Relaxed structures: P4/nmm BiOI(001) on Pm-3m SrTiO3(100)

5 cells of BiOI(001) on 5 of SrTiO3(100), with [1-20] along [012]; the film is strained by −2.3% and −2.3% in the plane and +5.1% along its normal. The learned potential PET-MAD placed the film on the substrate, for up to three pairs of terminations. DFT then relaxed up to 6 Å on each side of the interface, with the rest of the substrate held and the rest of the film rigid, and the same atoms of each slab alone.

The interface (20 Bi, 20 I, 95 O, 25 Sr and 25 Ti atoms), relaxed in r2SCAN+rVV10:
185
Lattice="3.902 7.804 0 -7.804 3.902 0 0 0 50.4" pbc="T T F"
O -3.856 1.98 6.842
O 0.046 1.979 6.842
O -5.815 3.937 6.836
O -1.913 3.937 6.836
O -3.856 5.881 6.842
O 0.046 5.881 6.842
O -5.815 7.839 6.836
O -1.913 7.839 6.836
O 1.989 7.839 6.836
O -3.856 9.783 6.842
Ti -2.012 1.904 6.93
Ti -5.914 5.806 6.93
Ti -2.012 5.806 6.93
Ti 1.89 5.806 6.93
Ti -2.012 9.708 6.93
Sr -3.937 3.886 8.67
Sr -0.035 3.886 8.67
Sr -3.937 7.787 8.67
Sr -0.035 7.787 8.67
Sr 3.867 7.787 8.67
O -1.932 1.957 8.77
O -5.834 5.859 8.77
O -1.932 5.859 8.77
O 1.97 5.859 8.77
O -1.932 9.761 8.77
Ti -1.994 1.948 10.738
O -3.88 1.952 10.72
O 0.022 1.952 10.72
O -5.825 3.902 10.721
O -1.923 3.902 10.721
Ti -5.896 5.85 10.738
Ti -1.994 5.85 10.738
Ti 1.908 5.85 10.738
O -3.88 5.854 10.72
O 0.022 5.854 10.72
O -5.825 7.804 10.721
O -1.923 7.804 10.721
O 1.979 7.804 10.721
O -3.88 9.756 10.72
Ti -1.994 9.752 10.738
Sr 0 0 12.66
O -1.951 1.951 12.66
Sr -3.902 3.902 12.66
Sr 0 3.902 12.66
O -5.853 5.853 12.66
O -1.951 5.853 12.66
O 1.951 5.853 12.66
Sr -3.902 7.804 12.66
Sr 0 7.804 12.66
O -1.951 9.755 12.66
O -3.902 1.951 14.611
Ti -1.951 1.951 14.611
O 0 1.951 14.611
O -5.853 3.902 14.611
O -1.951 3.902 14.611
O 1.951 3.902 14.611
Ti -5.853 5.853 14.611
O -3.902 5.853 14.611
Ti -1.951 5.853 14.611
O 0 5.853 14.611
Ti 1.951 5.853 14.611
O -1.951 7.804 14.611
O 1.951 7.804 14.611
O -3.902 9.755 14.611
Ti -1.951 9.755 14.611
Sr 0 0 16.562
O -1.951 1.951 16.562
Sr -3.902 3.902 16.562
Sr 0 3.902 16.562
O -5.853 5.853 16.562
O -1.951 5.853 16.562
O 1.951 5.853 16.562
Sr -3.902 7.804 16.562
Sr 0 7.804 16.562
O -1.951 9.755 16.562
O -3.902 1.951 18.513
Ti -1.951 1.951 18.513
O 0 1.951 18.513
O -5.853 3.902 18.513
O -1.951 3.902 18.513
O 1.951 3.902 18.513
Ti -5.853 5.853 18.513
O -3.902 5.853 18.513
Ti -1.951 5.853 18.513
O 0 5.853 18.513
Ti 1.951 5.853 18.513
O -1.951 7.804 18.513
O 1.951 7.804 18.513
O -3.902 9.755 18.513
Ti -1.951 9.755 18.513
Sr 0.001 0.002 20.419
O -1.946 1.957 20.446
Sr -3.904 3.903 20.419
Sr 0.001 3.901 20.418
O -1.956 5.848 20.446
O 1.957 5.847 20.446
Sr -3.903 7.803 20.418
Sr 0 7.804 20.414
O -1.956 9.76 20.446
O -5.853 5.853 20.455
O -3.905 1.956 22.394
O 0 1.958 22.425
O -5.86 3.902 22.425
O -1.951 3.902 22.415
O -3.901 5.846 22.425
O 0.004 5.848 22.393
O -5.846 7.805 22.426
O -1.956 7.801 22.395
O 1.956 7.808 22.393
O -3.902 9.755 22.415
Ti -1.953 1.955 22.456
Ti -5.854 5.854 22.474
Ti -1.951 5.851 22.456
Ti 1.954 5.855 22.456
Ti -1.955 9.755 22.457
Sr 0 7.804 24.135
Sr -0.013 0.006 24.173
Sr -3.909 3.891 24.173
Sr 0.004 3.915 24.173
Sr -3.891 7.799 24.173
O -1.978 1.944 24.353
O -5.852 5.853 24.373
O -1.922 5.858 24.354
O 1.945 5.882 24.353
O -1.945 9.728 24.354
I -0.786 2.364 27.513
I -6.26 3.148 27.513
I 2.332 4.692 27.513
I -3.143 5.478 27.512
I -0.013 7.823 27.565
Bi -3.528 2.762 29.446
Bi -0.401 5.08 29.445
Bi -5.866 5.872 29.409
Bi 2.73 7.436 29.446
Bi -2.757 8.21 29.446
O 0.373 0.799 30.689
O -2.357 1.194 30.683
O 0.767 3.534 30.689
O -1.965 3.921 30.683
O -4.695 4.307 30.689
O 1.162 6.264 30.683
O -1.573 6.648 30.683
O -4.302 7.043 30.689
O -1.188 9.382 30.683
O -3.916 9.774 30.683
Bi -0.793 2.361 31.943
Bi -6.256 3.142 31.943
Bi 2.329 4.703 31.943
Bi -3.134 5.483 31.943
Bi -0.012 7.824 31.943
I -3.527 2.747 33.852
I -0.406 5.088 33.852
I -5.869 5.869 33.852
I 2.716 7.429 33.852
I -2.747 8.21 33.852
I -0.794 2.359 37.228
I -6.257 3.139 37.228
I 2.328 4.7 37.228
I -3.135 5.48 37.228
I -0.014 7.822 37.228
Bi -3.53 2.75 39.135
Bi -0.408 5.091 39.135
Bi -5.871 5.872 39.135
Bi 2.713 7.433 39.135
Bi -2.749 8.213 39.135
O 0.372 0.798 40.39
O -2.358 1.186 40.388
O 0.764 3.527 40.388
O -1.969 3.92 40.39
O -4.699 4.308 40.388
O 1.152 6.261 40.39
O -1.578 6.649 40.388
O -4.31 7.042 40.39
O -1.189 9.383 40.39
O -3.919 9.771 40.388
Bi -0.797 2.361 41.645
Bi -6.259 3.142 41.645
Bi 2.325 4.703 41.645
Bi -3.138 5.483 41.645
Bi -0.016 7.824 41.645
I -3.526 2.75 43.55
I -0.405 5.091 43.55
I -5.867 5.871 43.55
I 2.717 7.432 43.55
I -2.746 8.213 43.55

The strained slab of P4/nmm BiOI(001) alone (20 Bi, 20 I and 20 O atoms), relaxed in r2SCAN+rVV10:
60
Lattice="3.902 7.804 0 -7.804 3.902 0 0 0 30.24" pbc="T T F"
I -0.793 2.357 7.111
I -6.255 3.138 7.112
I 2.329 4.7 7.111
I -3.134 5.478 7.111
I -0.013 7.821 7.11
Bi -3.526 2.754 9.015
Bi -0.405 5.096 9.013
Bi -5.869 5.878 9.014
Bi 2.718 7.436 9.015
Bi -2.745 8.216 9.015
O 0.375 0.799 10.269
O -2.357 1.189 10.27
O 0.765 3.529 10.269
O -1.966 3.922 10.269
O -4.699 4.311 10.271
O 1.155 6.262 10.268
O -1.577 6.652 10.269
O -4.308 7.043 10.27
O -1.186 9.384 10.269
O -3.918 9.773 10.27
Bi -0.795 2.364 11.523
Bi -6.258 3.144 11.523
Bi 2.327 4.705 11.523
Bi -3.136 5.485 11.523
Bi -0.015 7.826 11.523
I -3.53 2.749 13.432
I -0.408 5.09 13.432
I -5.871 5.871 13.432
I 2.714 7.432 13.432
I -2.749 8.212 13.432
I -0.796 2.361 16.808
I -6.259 3.141 16.808
I 2.325 4.702 16.808
I -3.137 5.482 16.808
I -0.016 7.824 16.808
Bi -3.532 2.752 18.715
Bi -0.41 5.093 18.715
Bi -5.873 5.874 18.715
Bi 2.711 7.435 18.715
Bi -2.752 8.215 18.715
O 0.37 0.8 19.97
O -2.36 1.188 19.968
O 0.761 3.529 19.968
O -1.972 3.922 19.97
O -4.701 4.31 19.968
O 1.15 6.263 19.97
O -1.58 6.651 19.968
O -4.313 7.044 19.97
O -1.191 9.385 19.97
O -3.921 9.773 19.968
Bi -0.799 2.364 21.225
Bi -6.262 3.144 21.225
Bi 2.323 4.705 21.225
Bi -3.14 5.485 21.225
Bi -0.018 7.826 21.225
I -3.528 2.752 23.13
I -0.407 5.093 23.13
I -5.87 5.873 23.13
I 2.715 7.434 23.13
I -2.748 8.215 23.13

The interface (20 Bi, 20 I, 95 O, 25 Sr and 25 Ti atoms), relaxed in r2SCAN+rVV10:
185
Lattice="3.902 7.804 0 -7.804 3.902 0 0 0 50.4" pbc="T T F"
O -1.954 1.948 6.855
O -5.856 5.85 6.855
O -1.954 5.85 6.855
O 1.948 5.85 6.855
O -1.954 9.752 6.855
Sr -7.8 3.904 7.063
Sr -3.898 3.904 7.063
Sr 0.004 3.904 7.063
Sr -3.898 7.806 7.063
Sr 0.004 7.806 7.063
O -0.001 1.949 8.801
Ti -1.95 1.952 8.755
O -5.854 3.9 8.8
O -1.952 3.9 8.8
O 1.95 3.9 8.8
Ti -5.852 5.854 8.755
O -3.903 5.851 8.801
Ti -1.95 5.854 8.755
O -0.001 5.851 8.801
Ti 1.952 5.854 8.755
O -1.952 7.802 8.8
O 1.95 7.802 8.8
O -3.903 9.753 8.801
Ti -1.95 9.756 8.755
O -0.001 9.753 8.801
O -1.952 1.949 10.767
Sr -7.802 3.903 10.809
Sr -3.9 3.903 10.809
Sr 0.002 3.903 10.809
O -5.854 5.851 10.767
O -1.952 5.851 10.767
O 1.95 5.851 10.767
Sr -3.9 7.805 10.809
Sr 0.002 7.805 10.809
O -1.952 9.753 10.767
O -3.902 1.951 12.702
Ti -1.951 1.951 12.702
O 0 1.951 12.702
O -5.853 3.902 12.702
O -1.951 3.902 12.702
O 1.951 3.902 12.702
Ti -5.853 5.853 12.702
O -3.902 5.853 12.702
Ti -1.951 5.853 12.702
O 0 5.853 12.702
Ti 1.951 5.853 12.702
O -1.951 7.804 12.702
O 1.951 7.804 12.702
O -3.902 9.755 12.702
Ti -1.951 9.755 12.702
Sr 0 0 14.653
O -1.951 1.951 14.653
Sr -3.902 3.902 14.653
Sr 0 3.902 14.653
O -5.853 5.853 14.653
O -1.951 5.853 14.653
O 1.951 5.853 14.653
Sr -3.902 7.804 14.653
Sr 0 7.804 14.653
O -1.951 9.755 14.653
O -3.902 1.951 16.604
Ti -1.951 1.951 16.604
O 0 1.951 16.604
O -5.853 3.902 16.604
O -1.951 3.902 16.604
O 1.951 3.902 16.604
Ti -5.853 5.853 16.604
O -3.902 5.853 16.604
Ti -1.951 5.853 16.604
O 0 5.853 16.604
Ti 1.951 5.853 16.604
O -1.951 7.804 16.604
O 1.951 7.804 16.604
O -3.902 9.755 16.604
Ti -1.951 9.755 16.604
Sr 0 0 18.554
O -1.951 1.951 18.554
Sr -3.902 3.902 18.554
Sr 0 3.902 18.554
O -5.853 5.853 18.554
O -1.951 5.853 18.554
O 1.951 5.853 18.554
Sr -3.902 7.804 18.554
Sr 0 7.804 18.554
O -1.951 9.755 18.554
O 0.014 1.939 20.498
Ti -1.982 1.976 20.487
O -5.836 3.894 20.487
O -1.935 3.891 20.489
O -3.888 5.84 20.502
O 0.01 5.842 20.48
Ti -5.884 5.876 20.48
Ti -1.977 5.874 20.485
Ti 1.918 5.874 20.481
O -5.836 7.793 20.485
O -1.938 7.791 20.503
O 1.969 7.794 20.504
O -3.888 9.743 20.509
O 0.019 9.74 20.48
Ti -1.979 9.781 20.478
O 1.922 5.823 22.439
O -1.888 9.753 22.428
O -1.939 1.96 22.466
O -5.838 5.845 22.454
O -1.925 5.809 22.463
Sr -3.927 7.816 22.539
Sr -0.017 7.825 22.55
Sr -0.031 0.032 22.551
Sr -3.916 3.929 22.554
Sr -0.034 3.92 22.565
Ti -2.014 2.01 24.326
Ti -5.909 5.905 24.296
Ti -2.005 5.914 24.316
Ti 1.894 5.901 24.279
O -1.922 7.777 24.33
O -3.858 9.724 24.269
Ti -2.003 9.809 24.258
O 0.046 1.917 24.389
O -5.823 3.861 24.351
O -1.917 3.857 24.427
O -3.855 5.82 24.384
O 0.043 5.817 24.397
O -5.805 7.765 24.372
O 1.989 7.752 24.351
O 0.034 9.72 24.381
I -2.41 1.26 27.535
I -1.652 6.666 27.539
I -3.994 9.821 27.548
I 0.685 3.581 27.564
I -4.769 4.358 27.556
Bi 0.305 0.853 29.434
Bi -2.036 3.968 29.433
Bi -4.384 7.08 29.433
Bi 1.09 6.293 29.452
Bi -1.261 9.441 29.457
O -0.869 2.407 30.698
O -3.607 2.79 30.693
O -6.326 3.181 30.694
O 2.254 4.75 30.696
O -0.471 5.142 30.694
O -3.207 5.529 30.699
O -5.939 5.918 30.698
O 2.643 7.479 30.696
O -0.086 7.87 30.687
O -2.815 8.259 30.693
Bi -2.426 1.237 31.945
Bi 0.695 3.578 31.945
Bi -4.767 4.359 31.945
Bi -1.646 6.7 31.945
Bi -3.987 9.821 31.945
I 0.302 0.842 33.855
I -2.039 3.964 33.855
I 1.082 6.305 33.855
I -4.38 7.085 33.855
I -1.259 9.427 33.855
I -2.427 1.234 37.231
I 0.694 3.576 37.231
I -4.768 4.356 37.231
I -1.647 6.697 37.231
I -3.988 9.819 37.231
Bi 0.3 0.845 39.138
Bi -2.041 3.967 39.138
Bi 1.08 6.308 39.138
Bi -4.383 7.089 39.138
Bi -1.261 9.43 39.138
O -0.87 2.403 40.391
O -3.603 2.796 40.392
O -6.332 3.183 40.391
O 2.252 4.744 40.391
O -0.481 5.137 40.392
O -3.211 5.525 40.391
O -5.944 5.917 40.392
O 2.641 7.478 40.392
O -0.089 7.866 40.391
O -2.822 8.258 40.392
Bi -2.43 1.237 41.648
Bi 0.692 3.578 41.648
Bi -4.771 4.359 41.648
Bi -1.649 6.7 41.648
Bi -3.991 9.822 41.648
I 0.303 0.845 43.552
I -2.038 3.967 43.552
I 1.084 6.308 43.552
I -4.379 7.088 43.552
I -1.257 9.429 43.552
